Relaxed point defects in BiSe2 (C2/m)

Each is one defect in a periodic cell, named by the atoms that it adds and removes. Nearby atoms may have rearranged, and its site needn't be the most stable one. Unless it was free, the lattice is the bulk crystal's, which may come from another functional.

One interstitial Se atom (Bi16Se33, charge -4), relaxed in r2SCAN+rVV10:
49
Lattice="-8.3748 -6.2449 -0.041 0.9845 -6.2449 9.5811 -7.3902 4.1632 9.5401" pbc="T T T"
Se -3.843 -3.661 1.496
Se -7.554 -4.035 3.232
Bi -9.506 -6.281 3.559
Se -4.848 -2.322 4.269
Se -5.043 -6.071 4.394
Se -10.952 -4.077 4.971
Se -2.648 -2.009 5.129
Bi -6.325 -8.148 5.777
Bi -6.526 -4.188 5.798
Bi -6.266 -0.249 5.756
Se -8.585 -6.275 6.141
Se -8.548 -1.989 6.095
Se 0.193 -4.052 6.524
Se -3.667 -0.003 7.766
Se -3.69 -8.291 7.915
Se -3.518 -4.338 7.869
Se -12.036 -2.116 8.159
Se -6.17 -2.198 8.297
Bi -10.032 -8.438 8.512
Bi -10.187 -4.227 8.522
Bi -1.656 -6.363 8.563
Bi -10.06 -0.012 8.587
Se -6.455 -6.144 8.748
Se -6.305 -10.383 9.19
Se -6.363 2.487 9.258
Se -8.473 -2.149 9.939
Se -8.501 -6.321 9.961
Se -8.518 -10.402 10.113
Bi -5.102 -0.054 10.076
Bi -4.842 -4.078 10.247
Se -8.48 1.876 10.24
Bi -4.884 -8.141 10.396
Se -11.438 -4.681 10.971
Bi -12.758 -2.102 11
Se -3.016 -2.024 10.957
Se -2.943 -6.053 11.109
Se -9.922 -2.194 11.898
Se -6.368 -6.251 12.747
Se -14.862 -4.236 12.859
Se -6.343 -2.066 12.975
Bi -8.465 -8.167 13.099
Bi -8.436 -0.164 13.613
Bi -8.389 -4.063 13.667
Se -12.248 -6.191 14.023
Se -3.875 -4.176 13.967
Se -10.019 -6.245 14.826
Se -9.573 -2.171 15.209
Bi -5.233 -2.11 15.515
Se -7.057 -4.346 16.1

One interstitial Se atom (Bi16Se33, charge -1, atomic moments summing to 0.7 μB), relaxed in r2SCAN+rVV10:
49
Lattice="-8.3748 -6.2449 -0.041 0.9845 -6.2449 9.5811 -7.3902 4.1632 9.5401" pbc="T T T"
Se -3.63 -3.529 1.501
Se -7.362 -4.194 3.246
Bi -9.405 -6.248 3.631
Se -4.821 -2.246 4.315
Se -4.761 -6.342 4.587
Se -10.97 -4.095 5.006
Se -2.601 -2.018 5.157
Bi -6.32 -0.187 5.723
Bi -6.289 -8.413 5.921
Bi -6.414 -4.177 5.865
Se -8.488 -2.12 6.078
Se -8.45 -6.291 6.19
Se 0.029 -4.236 6.381
Se -3.586 -0.01 7.749
Se -3.668 -8.309 7.934
Se -3.525 -4.255 7.925
Se -11.949 -2.045 8.031
Se -6.159 -2.13 8.343
Bi -10.086 -4.247 8.421
Bi -10.027 -8.385 8.56
Bi -9.978 0.052 8.565
Bi -1.697 -6.294 8.672
Se -6.418 -6.163 8.851
Se -6.331 2.427 9.016
Se -6.315 -10.347 9.058
Se -8.432 -2.108 9.88
Se -8.503 -6.239 10.002
Bi -5.043 -0.102 10.043
Se -8.47 -10.418 10.1
Se -8.422 1.957 10.172
Bi -4.835 -4.056 10.307
Bi -4.854 -8.177 10.41
Bi -12.932 -2.192 10.57
Se -11.374 -4.597 10.891
Se -11.359 -8.22 10.958
Se -2.943 -6.043 11.115
Se -10.14 -2.152 11.633
Se -6.45 -6.202 12.766
Se -14.741 -4.184 12.885
Se -6.433 -2.096 12.87
Bi -8.453 -8.289 13.105
Bi -8.442 0 13.401
Bi -8.495 -4.048 13.481
Se -12.233 -6.281 13.949
Se -3.87 -4.244 13.903
Se -9.982 -6.304 14.71
Se -9.919 -2.012 15.004
Bi -5.305 -2.194 15.388
Se -7.297 -4.239 15.957

One interstitial Se atom (Bi16Se33, charge -3, atomic moments summing to 0.7 μB), relaxed in r2SCAN+rVV10:
49
Lattice="-8.3748 -6.2449 -0.041 0.9845 -6.2449 9.5811 -7.3902 4.1632 9.5401" pbc="T T T"
Se -3.834 -3.616 1.5
Se -7.474 -4.131 3.257
Bi -9.458 -6.285 3.578
Se -4.857 -2.31 4.307
Se -4.932 -6.195 4.537
Se -10.963 -4.109 4.999
Se -2.645 -2.016 5.147
Bi -6.292 -0.213 5.738
Bi -6.344 -8.255 5.873
Bi -6.484 -4.184 5.877
Se -8.526 -2.046 6.091
Se -8.557 -6.292 6.162
Se 0.112 -4.149 6.487
Se -3.661 0.016 7.765
Se -3.694 -8.284 7.903
Se -3.526 -4.296 7.888
Se -11.995 -2.085 8.188
Se -6.138 -2.179 8.279
Bi -10.05 -8.4 8.533
Bi -10.156 -4.249 8.515
Bi -1.701 -6.319 8.627
Bi -10.029 0.034 8.602
Se -6.46 -6.116 8.767
Se -6.319 -10.371 9.145
Se -6.342 2.5 9.236
Se -8.421 -2.116 9.881
Se -8.499 -6.289 9.988
Se -8.512 -10.385 10.108
Bi -5.085 -0.032 10.081
Se -8.461 1.952 10.242
Bi -4.859 -4.048 10.259
Bi -4.905 -8.153 10.374
Se -11.385 -8.254 10.939
Bi -12.706 -2.103 10.926
Se -11.419 -4.675 10.976
Se -2.966 -6.051 11.105
Se -9.901 -2.168 11.817
Se -6.411 -6.251 12.762
Se -14.801 -4.207 12.88
Se -6.394 -2.1 12.968
Bi -8.469 -8.253 13.113
Bi -8.448 -0.104 13.521
Bi -8.451 -4.085 13.608
Se -3.877 -4.192 13.946
Se -12.255 -6.227 14.018
Se -10.018 -6.305 14.802
Se -9.704 -2.106 15.112
Bi -5.274 -2.137 15.492
Se -7.164 -4.3 16.074

Bi in place of one Se atom (Bi17Se31, charge +1), loosely relaxed in r2SCAN+rVV10:
48
Lattice="-8.3748 -6.2449 -0.041 0.9845 -6.2449 9.5811 -7.3902 4.1632 9.5401" pbc="T T T"
Se -7.362 -4.141 3.273
Bi -9.448 -6.18 3.754
Se -4.78 -2.136 4.344
Se -4.816 -6.317 4.356
Se -10.949 -4.092 5.144
Se -2.581 -1.979 5.244
Bi -6.319 -8.376 5.789
Bi -6.288 -4.22 5.78
Bi -6.309 -0.074 5.813
Se -8.365 -6.231 6.268
Se -8.386 -2.091 6.25
Se -0.008 -4.196 6.361
Se -3.807 -8.235 7.917
Se -12.215 -2.287 7.851
Se -3.47 -0.105 8.046
Se -3.519 -4.096 8.087
Bi -10.38 -0.105 8.165
Bi -1.775 -6.192 8.503
Bi -10.135 -4.184 8.453
Bi -9.858 -8.339 8.786
Se -6.357 -10.313 9.021
Se -6.29 -6.08 9.048
Se -6.378 1.873 8.99
Se -6.209 -2.011 9.085
Se -8.413 1.283 10.039
Se -8.437 -10.659 10.129
Se -8.407 -6.063 10.131
Bi -8.615 -1.641 10.315
Bi -13.165 -2.049 10.438
Bi -4.836 -8.198 10.465
Bi -4.668 0.002 10.532
Bi -4.669 -4.091 10.624
Se -11.267 -0.002 10.89
Se -11.125 -4.011 11.045
Se -2.745 -6.272 11.074
Se -11.073 -8.277 11.213
Se -14.795 -4.126 12.789
Se -6.383 -6.206 12.867
Se -6.417 -2.054 12.865
Bi -8.428 -8.289 13.289
Bi -8.458 -4.106 13.322
Bi -8.467 0.124 13.384
Se -12.273 -6.32 13.899
Se -3.829 -4.22 13.968
Se -10.022 -6.202 14.661
Se -9.981 -2.014 14.737
Bi -5.387 -2.151 15.4
Se -7.419 -4.23 15.849

Bi in place of one Se atom (Bi17Se31, charge +3), loosely relaxed in r2SCAN+rVV10:
48
Lattice="-8.3748 -6.2449 -0.041 0.9845 -6.2449 9.5811 -7.3902 4.1632 9.5401" pbc="T T T"
Se -7.391 -4.076 3.273
Bi -9.512 -6.114 3.7
Se -4.894 -6.31 4.333
Se -4.825 -2.099 4.328
Se -11.071 -4.065 5.119
Se -2.65 -1.845 5.252
Bi -6.439 -8.325 5.778
Bi -6.31 -4.175 5.777
Bi -6.401 -0.037 5.809
Se -8.425 -6.154 6.241
Se -0.031 -4.241 6.298
Se -8.416 -2.058 6.304
Se -3.847 -8.198 7.934
Se -12.103 -2.259 7.871
Bi -10.438 0.153 7.979
Se -3.37 -4.086 8.063
Se -3.368 -0.214 8.092
Bi -9.972 -4.433 8.34
Bi -1.673 -6.2 8.503
Se -5.93 -2.091 8.779
Bi -9.769 -8.432 8.865
Se -6.316 -10.358 9.002
Se -6.19 -6.132 9.016
Se -6.225 1.846 8.955
Se -8.251 1.083 9.932
Se -8.36 -10.797 10.138
Se -8.278 -5.888 10.119
Bi -8.142 -1.78 10.143
Bi -13.096 -2.018 10.449
Bi -4.725 -8.273 10.591
Bi -4.623 -4.158 10.556
Bi -4.502 0.011 10.593
Se -11.137 -0.023 10.832
Se -11.051 -4.067 10.976
Se -2.711 -6.301 11.096
Se -11.007 -8.312 11.268
Se -6.789 -2.008 12.447
Se -14.909 -4.112 12.786
Se -6.451 -6.17 12.862
Bi -8.462 -8.297 13.329
Bi -8.589 -4.102 13.334
Bi -8.653 0.232 13.44
Se -12.449 -6.404 14.047
Se -3.986 -4.059 14.035
Se -10.167 -6.23 14.646
Se -10.077 -1.996 14.739
Se -7.453 -4.166 15.824
Bi -5.148 -2.14 15.914

Bi in place of one Se atom (Bi17Se31, charge +5), loosely relaxed in r2SCAN+rVV10:
48
Lattice="-8.3748 -6.2449 -0.041 0.9845 -6.2449 9.5811 -7.3902 4.1632 9.5401" pbc="T T T"
Se -7.399 -4.238 3.232
Bi -9.587 -6.159 3.84
Se -4.797 -6.185 4.344
Se -4.813 -2.242 4.343
Se -11.063 -4.021 5.122
Bi -6.512 -0.163 5.335
Se -2.911 -1.558 5.599
Bi -6.378 -8.107 5.821
Bi -6.397 -4.17 5.789
Se -8.471 -2.111 6.108
Se -8.499 -6.237 6.321
Se 0.054 -4.124 6.397
Se -3.598 -8.382 7.881
Se -11.971 -2.261 7.97
Bi -4.823 -0.099 8.032
Se -3.507 -4.174 8.063
Bi -10.092 -0.011 8.365
Bi -9.742 -8.651 8.553
Bi -1.619 -6.401 8.555
Bi -9.815 -4.028 8.658
Se -6.207 -2.355 8.834
Se -6.308 2.162 8.825
Se -6.138 -6.124 8.874
Se -6.256 -10.404 8.961
Se -8.324 -2.067 9.935
Se -8.376 1.852 9.918
Se -8.215 -6.365 9.996
Se -8.36 -10.555 10.066
Bi -4.742 -8.294 10.373
Bi -13.009 -1.918 10.528
Bi -4.505 -4.255 10.624
Se -11.079 0.036 10.962
Se -11.045 -8.271 11.07
Se -2.684 -6.329 11.112
Se -11.007 -4.042 11.162
Bi -12.868 -6.128 11.406
Se -6.697 -6.199 12.467
Se -14.79 -4.115 12.812
Se -6.505 -1.862 12.854
Bi -8.516 -8.44 13.081
Bi -8.615 -4.027 13.252
Bi -8.435 0.116 13.489
Se -3.898 -4.205 13.832
Se -12.178 -6.211 14.101
Se -9.887 -6.243 14.554
Se -9.996 -2.031 14.803
Bi -5.396 -2.229 15.389
Se -7.387 -4.202 15.738

Bi in place of one Se atom (Bi17Se31, charge +7), loosely relaxed in r2SCAN+rVV10:
48
Lattice="-8.3748 -6.2449 -0.041 0.9845 -6.2449 9.5811 -7.3902 4.1632 9.5401" pbc="T T T"
Se -7.401 -4.153 3.238
Bi -9.408 -6.15 3.613
Se -4.935 -2.207 4.322
Se -4.874 -6.274 4.431
Se -11.218 -3.843 4.784
Se -2.888 -1.715 5.375
Bi -6.366 -4.136 5.799
Bi -6.623 -0.155 5.829
Bi -6.265 -8.333 5.908
Se -8.581 -2.125 6.115
Se -8.716 -6.169 6.3
Se -0.054 -4.129 6.424
Bi -11.373 -5.609 6.807
Se -3.761 -8.375 7.864
Se -3.632 -4.193 8.039
Se -12.028 -2.437 8.004
Bi -10.366 -0.078 8.133
Bi -1.847 -6.258 8.412
Bi -9.774 -8.66 8.657
Se -6.068 1.451 8.943
Se -6.294 -10.462 8.99
Se -6.283 -6.188 8.953
Bi -9.597 -3.828 9.014
Se -6.06 -1.985 9.122
Se -8.084 1.085 9.941
Se -8.391 -6.382 10.03
Se -8.407 -10.629 10.06
Se -8.076 -1.61 10.161
Bi -4.795 -8.318 10.419
Bi -4.613 -4.3 10.631
Bi -12.99 -2.003 10.593
Se -11.119 -0.014 10.889
Se -11.122 -8.32 11.101
Se -2.724 -6.365 11.064
Bi -13.048 -6.3 11.145
Se -11.046 -4.113 11.269
Se -6.454 -6.119 12.819
Se -14.835 -4.042 12.883
Bi -8.295 -8.141 12.953
Se -6.526 -1.862 12.971
Bi -8.647 -4.027 13.425
Bi -8.435 0.136 13.458
Se -4.139 -4.191 13.87
Se -12.277 -6.232 14.064
Se -9.985 -6.241 14.637
Se -10.049 -1.946 14.8
Bi -5.428 -2.159 15.524
Se -7.44 -4.165 15.921

Bi in place of one Se atom (Bi17Se31, charge -1), loosely relaxed in r2SCAN+rVV10:
48
Lattice="-8.3748 -6.2449 -0.041 0.9845 -6.2449 9.5811 -7.3902 4.1632 9.5401" pbc="T T T"
Se -7.403 -4.077 3.357
Bi -9.422 -6.169 3.728
Bi -4.887 -6.297 4.101
Se -4.805 -2.233 4.401
Se -10.972 -4.088 5.113
Se -2.578 -1.991 5.207
Bi -6.341 -0.114 5.766
Bi -6.231 -8.307 5.866
Bi -6.243 -4.306 5.907
Se -8.499 -1.962 6.249
Se -8.435 -6.255 6.274
Se -0.014 -4.245 6.363
Se -11.987 -2.143 7.871
Se -3.627 -8.389 7.986
Se -3.591 -4.238 7.976
Se -3.609 -0.081 7.991
Bi -10.017 -4.244 8.531
Bi -10.021 -0.085 8.492
Bi -10.026 -8.396 8.576
Bi -1.623 -6.322 8.559
Se -6.354 -10.264 9.006
Se -6.326 -6.158 8.975
Se -6.33 -1.961 8.974
Se -6.342 2.168 8.959
Se -8.463 -2.184 10.03
Se -8.463 1.943 10.043
Se -8.466 -10.553 10.091
Se -8.456 -6.321 10.052
Bi -13.182 -1.979 10.322
Bi -4.702 -8.254 10.521
Bi -4.738 -4.107 10.473
Bi -4.76 0.077 10.483
Se -11.184 -4.083 11.03
Se -11.171 0.058 11.02
Se -11.199 -8.262 11.074
Se -2.781 -6.169 11.095
Se -6.366 -6.251 12.806
Se -6.4 -2.049 12.815
Se -14.816 -4.142 12.869
Bi -8.462 -8.246 13.294
Bi -8.483 -4.101 13.273
Bi -8.45 0.039 13.408
Se -12.29 -6.226 13.903
Se -3.835 -4.236 13.918
Se -10.035 -6.141 14.668
Se -9.831 -2.101 14.748
Bi -5.352 -2.147 15.339
Se -7.365 -4.242 15.778

Bi in place of one Se atom (Bi17Se31, charge +2, atomic moments summing to 0.7 μB), loosely relaxed in r2SCAN+rVV10:
48
Lattice="-8.3748 -6.2449 -0.041 0.9845 -6.2449 9.5811 -7.3902 4.1632 9.5401" pbc="T T T"
Se -7.358 -4.129 3.292
Bi -9.461 -6.141 3.746
Se -4.839 -6.282 4.359
Se -4.802 -2.153 4.359
Se -10.981 -4.076 5.129
Se -2.618 -1.908 5.277
Bi -6.354 -8.327 5.774
Bi -6.308 -4.205 5.812
Bi -6.35 -0.076 5.815
Se -8.395 -6.216 6.27
Se -8.403 -2.08 6.257
Se -0.004 -4.195 6.383
Se -3.826 -8.248 7.931
Se -12.21 -2.279 7.853
Se -3.502 -4.122 8.066
Se -3.443 -0.118 8.083
Bi -10.475 -0.007 8.097
Bi -10.086 -4.278 8.429
Bi -1.744 -6.188 8.534
Bi -9.839 -8.385 8.793
Se -6.362 -10.299 9.039
Se -6.266 -6.085 9.038
Se -6.117 -2.017 8.985
Se -6.333 1.886 8.98
Se -8.349 1.224 10.025
Se -8.384 -6.09 10.116
Se -8.431 -10.684 10.154
Bi -8.389 -1.619 10.294
Bi -13.174 -2.025 10.431
Bi -4.825 -8.222 10.526
Bi -4.633 -4.121 10.624
Bi -4.62 0.042 10.58
Se -11.233 -0.008 10.872
Se -11.105 -4.015 11.01
Se -2.735 -6.288 11.108
Se -11.067 -8.274 11.213
Se -14.846 -4.147 12.798
Se -6.505 -2.065 12.792
Se -6.398 -6.207 12.864
Bi -8.425 -8.315 13.281
Bi -8.496 -4.139 13.342
Bi -8.557 0.182 13.49
Se -12.305 -6.281 13.888
Se -3.853 -4.24 13.931
Se -10.06 -6.243 14.653
Se -10.013 -2.045 14.758
Bi -5.374 -2.154 15.347
Se -7.433 -4.22 15.851

Bi in place of one Se atom (Bi17Se31, charge +4, atomic moments summing to 0.7 μB), relaxed in r2SCAN+rVV10:
48
Lattice="-8.3748 -6.2449 -0.041 0.9845 -6.2449 9.5811 -7.3902 4.1632 9.5401" pbc="T T T"
Se -7.367 -4.178 3.183
Bi -9.53 -6.12 3.724
Se -4.801 -6.276 4.323
Se -4.809 -2.246 4.255
Se -11.001 -4.052 5.115
Se -2.702 -1.82 5.303
Bi -6.404 -0.165 5.447
Bi -6.358 -4.198 5.735
Bi -6.382 -8.153 5.868
Se -8.418 -2.144 6.123
Se -8.476 -6.235 6.236
Se 0.041 -4.149 6.366
Se -3.636 -8.385 7.895
Se -3.56 -4.194 8.032
Se -12 -2.257 7.964
Bi -10.134 -0.023 8.385
Bi -4.856 0.069 8.403
Bi -9.763 -8.643 8.515
Bi -1.687 -6.377 8.517
Bi -9.825 -4.09 8.639
Se -6.258 -2.298 8.825
Se -6.25 -6.097 8.904
Se -6.413 2.311 8.858
Se -6.284 -10.39 8.97
Se -8.405 -10.54 10.041
Se -8.365 -6.398 9.962
Se -8.36 -2.122 9.957
Se -8.453 1.882 9.959
Bi -4.787 -8.257 10.404
Bi -13.023 -1.939 10.531
Bi -4.583 -4.207 10.604
Se -11.113 0.062 10.973
Se -11.049 -8.298 11.059
Se -2.731 -6.28 11.079
Se -11.024 -4.049 11.141
Bi -12.858 -6.183 11.519
Se -6.522 -6.216 12.58
Se -14.774 -4.111 12.839
Se -6.44 -1.914 12.833
Bi -8.452 -8.361 13.118
Bi -8.521 -4.008 13.191
Bi -8.519 0.201 13.478
Se -3.845 -4.227 13.841
Se -12.112 -6.246 14.244
Se -9.807 -6.186 14.605
Se -9.978 -2.033 14.728
Bi -5.375 -2.282 15.363
Se -7.396 -4.205 15.71

Bi in place of one Se atom (Bi17Se31, charge +6, atomic moments summing to 0.7 μB), relaxed in r2SCAN+rVV10:
48
Lattice="-8.3748 -6.2449 -0.041 0.9845 -6.2449 9.5811 -7.3902 4.1632 9.5401" pbc="T T T"
Se -7.427 -4.158 3.236
Bi -9.444 -6.171 3.624
Se -4.927 -2.194 4.347
Se -4.882 -6.291 4.425
Se -11.202 -3.894 4.838
Se -2.845 -1.773 5.375
Bi -6.378 -4.143 5.784
Bi -6.572 -0.133 5.835
Bi -6.267 -8.371 5.9
Se -8.545 -2.107 6.14
Se -8.687 -6.198 6.28
Se -0.056 -4.153 6.404
Bi -11.326 -5.623 6.928
Se -3.747 -8.398 7.877
Se -3.646 -4.236 8.019
Se -11.94 -2.4 8.035
Bi -10.272 -0.084 8.189
Bi -1.856 -6.299 8.435
Bi -9.78 -8.697 8.626
Se -6.289 -10.458 8.979
Se -6.295 -6.189 8.973
Se -6.06 -1.874 9.037
Se -6.045 1.695 8.979
Bi -9.605 -3.984 9.088
Se -8.404 -10.645 10.05
Se -8.136 -1.51 10.006
Se -8.071 1.225 9.979
Se -8.382 -6.509 10.072
Bi -4.795 -8.309 10.416
Bi -4.651 -4.232 10.596
Bi -12.984 -2.019 10.576
Se -11.101 -0.001 10.904
Se -11.156 -8.273 11.048
Se -2.76 -6.317 11.071
Bi -4.766 -0.033 11.118
Se -11.103 -4.167 11.305
Se -6.443 -6.142 12.833
Se -14.839 -4.056 12.899
Se -6.549 -1.891 12.939
Bi -8.315 -8.134 13.016
Bi -8.648 -4.037 13.412
Bi -8.459 0.13 13.439
Se -4.105 -4.186 13.845
Se -12.278 -6.254 14.038
Se -9.996 -6.23 14.662
Se -10.051 -1.959 14.787
Bi -5.43 -2.176 15.478
Se -7.449 -4.166 15.903

Se in place of one Bi atom (Bi15Se33, charge +1), loosely relaxed in r2SCAN+rVV10:
48
Lattice="-8.3748 -6.2449 -0.041 0.9845 -6.2449 9.5811 -7.3902 4.1632 9.5401" pbc="T T T"
Se -7.466 -4.343 3.375
Se -9.236 -6.137 4.161
Se -4.749 -6.257 4.374
Se -4.666 -2.01 4.354
Se -10.84 -4.233 5.233
Se -2.433 -1.99 5.216
Bi -6.182 -8.438 5.777
Bi -6.137 -4.096 5.797
Bi -6.309 -0.01 5.841
Se 0.055 -4.19 6.239
Se -8.372 -2.117 6.252
Se -8.072 -6.248 6.6
Se -3.625 -8.374 7.926
Se -3.628 -4.231 7.915
Se -12.038 -2.146 7.941
Se -3.654 -0.071 8
Bi -10.054 -8.417 8.649
Bi -1.649 -6.31 8.622
Bi -10.137 -4.197 8.634
Bi -10.042 -0.086 8.554
Se -6.667 -6.205 8.872
Se -6.393 -10.39 8.973
Se -6.431 -1.913 8.976
Se -6.385 2.179 8.99
Se -8.495 -10.496 10.103
Se -8.524 -2.149 10.103
Se -8.512 1.955 10.063
Se -8.641 -6.318 10.203
Bi -4.734 -8.321 10.408
Bi -4.774 -4.105 10.393
Bi -13.216 -2.031 10.43
Bi -4.837 0.062 10.451
Se -11.243 0.096 11.047
Se -11.308 -8.36 11.08
Se -2.878 -6.182 11.058
Se -11.261 -4.095 11.119
Se -6.343 -6.338 12.847
Se -6.371 -2.098 12.798
Se -14.873 -3.914 12.898
Bi -8.451 -4.145 13.227
Bi -8.4 -8.324 13.307
Bi -8.405 0.109 13.258
Se -12.198 -6.324 13.827
Se -3.702 -4.308 13.987
Se -9.968 -6.205 14.669
Se -9.883 -2.035 14.662
Bi -5.33 -2.159 15.324
Se -7.395 -4.199 15.764

Se in place of one Bi atom (Bi15Se33, charge +3), loosely relaxed in r2SCAN+rVV10:
48
Lattice="-8.3748 -6.2449 -0.041 0.9845 -6.2449 9.5811 -7.3902 4.1632 9.5401" pbc="T T T"
Se -7.515 -4.28 3.348
Se -9.287 -6.002 4.15
Se -4.673 -1.991 4.343
Se -4.743 -6.202 4.395
Se -2.44 -1.917 5.181
Se -10.845 -4.219 5.258
Bi -6.209 -8.417 5.702
Bi -6.182 -4.007 5.779
Bi -6.282 0.035 5.765
Se 0.079 -4.166 6.223
Se -8.365 -2.064 6.281
Se -8.05 -6.221 6.593
Se -3.743 -4.197 7.82
Se -3.777 -8.573 7.931
Se -11.973 -2.173 8.137
Se -3.671 -0.012 8.088
Bi -10.201 -8.327 8.444
Bi -1.849 -6.357 8.378
Bi -10.096 -0.135 8.502
Bi -9.999 -4.223 8.692
Se -6.704 -6.36 8.835
Se -6.533 -11.218 8.983
Se -6.409 -1.768 8.997
Se -6.451 2.721 9.062
Se -8.542 -10.853 10.021
Se -8.476 -2.125 10.125
Se -8.477 2.295 10.065
Se -8.645 -6.453 10.193
Bi -4.96 -4.129 10.256
Bi -4.682 -8.341 10.498
Bi -4.67 -0.134 10.696
Se -3.009 -6.217 10.916
Bi -12.872 -2.094 10.913
Se -2.921 -2.278 11.047
Se -11.069 0.202 11.102
Se -11.059 -4.207 11.223
Se -6.36 -6.316 12.824
Se -14.853 -3.879 12.837
Se -6.354 -2.045 12.763
Bi -8.439 -4.117 13.227
Bi -8.382 0.188 13.248
Bi -8.423 -8.247 13.363
Se -12.161 -6.328 13.832
Se -3.668 -4.289 13.931
Se -9.868 -1.987 14.617
Se -9.95 -6.128 14.699
Bi -5.342 -2.148 15.286
Se -7.377 -4.164 15.774

Se in place of one Bi atom (Bi15Se33, charge -1), relaxed in r2SCAN+rVV10:
48
Lattice="-8.3748 -6.2449 -0.041 0.9845 -6.2449 9.5811 -7.3902 4.1632 9.5401" pbc="T T T"
Se -3.779 -3.955 1.608
Se -7.397 -4.184 3.224
Bi -9.443 -6.26 3.678
Se -4.875 -6.351 4.332
Se -4.837 -2.111 4.367
Se -10.994 -4.194 5.148
Se -2.595 -2.066 5.172
Bi -6.301 -4.252 5.732
Bi -6.395 -0.051 5.818
Bi -6.388 -8.405 5.869
Se -8.406 -6.268 6.215
Se -0.073 -4.237 6.217
Se -8.404 -2.131 6.279
Se -3.638 -8.368 7.969
Se -3.588 -4.15 7.965
Se -12.038 -2.464 8.129
Se -3.468 0.01 8.113
Se -6.778 2.656 8.528
Bi -9.925 -8.431 8.595
Bi -1.686 -6.29 8.615
Bi -9.784 -4.296 8.727
Bi -10.14 -0.112 8.695
Se -6.359 -9.986 8.796
Se -6.255 -5.981 8.924
Se -6.23 -1.539 8.999
Se -8.364 -10.508 9.992
Se -8.324 -2.047 10.048
Se -8.548 1.968 10.011
Se -8.294 -6.424 10.065
Se -13.218 -3.098 10.089
Bi -4.766 -8.309 10.46
Bi -4.709 -4.012 10.463
Bi -12.843 -6.08 10.612
Se -11.044 -8.264 11.125
Se -2.822 -6.045 11.101
Se -10.786 -3.973 11.297
Se -14.826 -4.215 12.804
Se -6.497 -2.128 12.757
Se -6.423 -6.291 12.858
Bi -8.532 -0.009 13.216
Bi -8.439 -8.4 13.325
Bi -8.587 -4.234 13.301
Se -12.242 -6.262 13.921
Se -3.857 -4.255 13.916
Se -10.039 -2.083 14.706
Se -10.031 -6.324 14.795
Bi -5.426 -2.133 15.259
Se -7.401 -4.172 15.858

Se in place of one Bi atom (Bi15Se33, charge -3), loosely relaxed in r2SCAN+rVV10:
48
Lattice="-8.3748 -6.2449 -0.041 0.9845 -6.2449 9.5811 -7.3902 4.1632 9.5401" pbc="T T T"
Se -8.366 -5.995 2.634
Se -7.32 -4.002 3.282
Se -4.923 -6.44 4.5
Se -4.78 -2.312 4.503
Se -2.496 -1.723 5.016
Se -10.866 -4.322 5.091
Bi -6.275 -0.122 5.698
Bi -6.412 -4.415 5.969
Bi -6.47 -8.424 6.052
Se -8.479 -6.394 6.171
Se -8.327 -2.14 6.242
Se -0.136 -4.292 6.356
Se -12.048 -2.061 7.931
Se -3.582 -8.364 8.035
Se -3.646 -4.212 7.99
Se -3.775 0.03 7.958
Bi -10.026 -8.26 8.336
Bi -10.176 -4.18 8.448
Bi -10.058 -0.08 8.637
Bi -1.68 -6.219 8.681
Se -6.378 -10.28 8.991
Se -6.345 -6.111 9.015
Se -6.393 -1.939 9.006
Se -6.369 2.19 9.091
Se -8.573 -10.198 9.949
Se -8.514 -6.321 10.001
Se -8.515 -2.261 10.071
Se -8.481 2.035 10.187
Bi -4.757 -4.062 10.519
Bi -13.341 -2.033 10.524
Bi -4.697 -8.215 10.557
Bi -4.727 0.05 10.555
Se -11.149 -8.244 10.99
Se -11.204 -4.095 11.037
Se -11.181 0.116 11.131
Se -2.841 -6.135 11.18
Se -6.438 -6.256 12.81
Se -6.454 -2.168 12.839
Se -14.523 -4.665 12.947
Bi -8.609 -8.431 13.376
Bi -8.464 -4.19 13.425
Bi -8.558 0.241 13.365
Se -12.207 -6.133 13.974
Se -3.76 -4.143 13.981
Se -10.062 -2.018 14.746
Se -9.915 -6.362 14.825
Bi -5.299 -2.072 15.299
Se -7.333 -4.193 15.892

Se in place of one Bi atom (Bi15Se33, charge +2, atomic moments summing to 0.7 μB), loosely relaxed in r2SCAN+rVV10:
48
Lattice="-8.3748 -6.2449 -0.041 0.9845 -6.2449 9.5811 -7.3902 4.1632 9.5401" pbc="T T T"
Se -7.49 -4.298 3.368
Se -9.28 -6.048 4.14
Se -4.692 -2.016 4.34
Se -4.749 -6.239 4.369
Se -10.846 -4.215 5.217
Se -2.459 -1.94 5.172
Bi -6.189 -8.413 5.722
Bi -6.163 -4.066 5.779
Bi -6.304 0.014 5.804
Se 0.053 -4.16 6.225
Se -8.376 -2.094 6.26
Se -8.06 -6.213 6.563
Se -3.649 -8.437 7.934
Se -3.683 -4.258 7.906
Se -12.016 -2.126 8.012
Se -3.67 -0.058 8.022
Bi -1.748 -6.32 8.537
Bi -10.132 -8.4 8.553
Bi -10.092 -4.206 8.625
Bi -10.012 -0.088 8.556
Se -6.709 -6.3 8.84
Se -6.422 -10.572 8.988
Se -6.404 -1.939 9.004
Se -6.343 2.147 9.039
Se -8.494 -10.52 10.079
Se -8.5 -2.169 10.112
Se -8.461 2.021 10.076
Se -8.659 -6.378 10.18
Bi -4.828 -4.141 10.398
Bi -4.689 -8.359 10.458
Bi -4.802 0.016 10.523
Bi -13.107 -2.088 10.578
Se -2.886 -6.239 11.037
Se -11.186 -4.153 11.139
Se -2.915 -2.205 11.087
Se -11.183 0.093 11.071
Se -6.364 -6.296 12.837
Se -6.363 -2.073 12.809
Se -14.857 -3.907 12.857
Bi -8.397 0.175 13.239
Bi -8.415 -8.249 13.326
Bi -8.447 -4.091 13.27
Se -12.186 -6.331 13.827
Se -3.703 -4.283 13.974
Se -9.969 -6.171 14.695
Se -9.888 -1.973 14.656
Bi -5.354 -2.119 15.343
Se -7.387 -4.183 15.796
